BeCuAuSiSe4 (I-4)

BeCuAuSiSe4 was built from BeCu2SiSe4 (I-42m; itself a constructed crystal) by replacing 50% of the Cu by Au in an ordered pattern.

Method
Structure relaxed by HSE06 in our DFT code. Relaxed separately: r2SCAN (our DFT code), PBEsol+U (VASP; U = 4 eV on Cu d) and the machine-learned potential PET-OMAD-S.

Computing times, on virtual CPUs of a shared AMD EPYC server
Method | k-points | One run
HSE06 (our DFT code) | 6×6×6 | 83 s on 6 CPUs
r2SCAN (our DFT code) | 6×6×6 | 70 s on 1 CPU
PBEsol+U (VASP) | 6×6×6 | not given
SCAN (GPAW) | 6×6×6 | not given
r2SCANh (VASP) | 3×3×3 | not given
PET-OMAD-S | n/a | under 1 s on 1 CPU
One run is the wall time to compute the 8-atom cell from scratch, at fixed geometry with those k-points, plus any analysis of its bands, orbitals and charges, which differs between methods. Semilocal runs correct the energies, forces and stresses of r2SCANh (VASP) for a coarse k-mesh, and a single run's time leaves them out.

Structure
The crystal is tetragonal (I-4). Its primitive cell in extended XYZ format, in Å:
8
Lattice="-2.673 2.673 5.8908 2.673 -2.673 5.8908 2.673 2.673 -5.8908" pbc="T T T"
Be 0 0 0
Si 0 0 5.891
Au 2.673 0 2.945
Cu 0 2.673 2.945
Se 1.261 3.957 1.302
Se 1.284 1.412 4.588
Se 1.412 -1.284 7.193
Se 1.389 1.261 -1.302

Be has 4 Se at 2.28 Å; Si has 4 Se at 2.31 Å; Cu has 4 Se at 2.44 Å.

Stability
At 0 K, HSE06 finds no imaginary vibration at the zone centre, though optPBE-vdW in the program VASP finds a vibration that is very soft or unstable.

Properties
Property | Method and value
Band gap (eV) | HSE06 gives 1.34, r2SCAN gives 0.65, PBEsol+U gives 0.38
Formation energy (eV/atom) | HSE06 gives −0.405, r2SCAN gives −0.359, PET-OMAD-S gives −0.290
Volume per atom (Å³) | HSE06 gives 21.04, r2SCAN gives 20.96, PBEsol+U gives 20.58, PET-OMAD-S gives 20.53
Bulk modulus (GPa) | PET-OMAD-S gives 73
Harmonic-mean electron mass (m_e) | r2SCAN gives 0.129, PBEsol+U gives 0.086
Harmonic-mean hole mass (m_e) | r2SCAN gives 0.26, PBEsol+U gives 0.17
Shear modulus (GPa) | PET-OMAD-S gives 29

In HSE06 the gap is direct.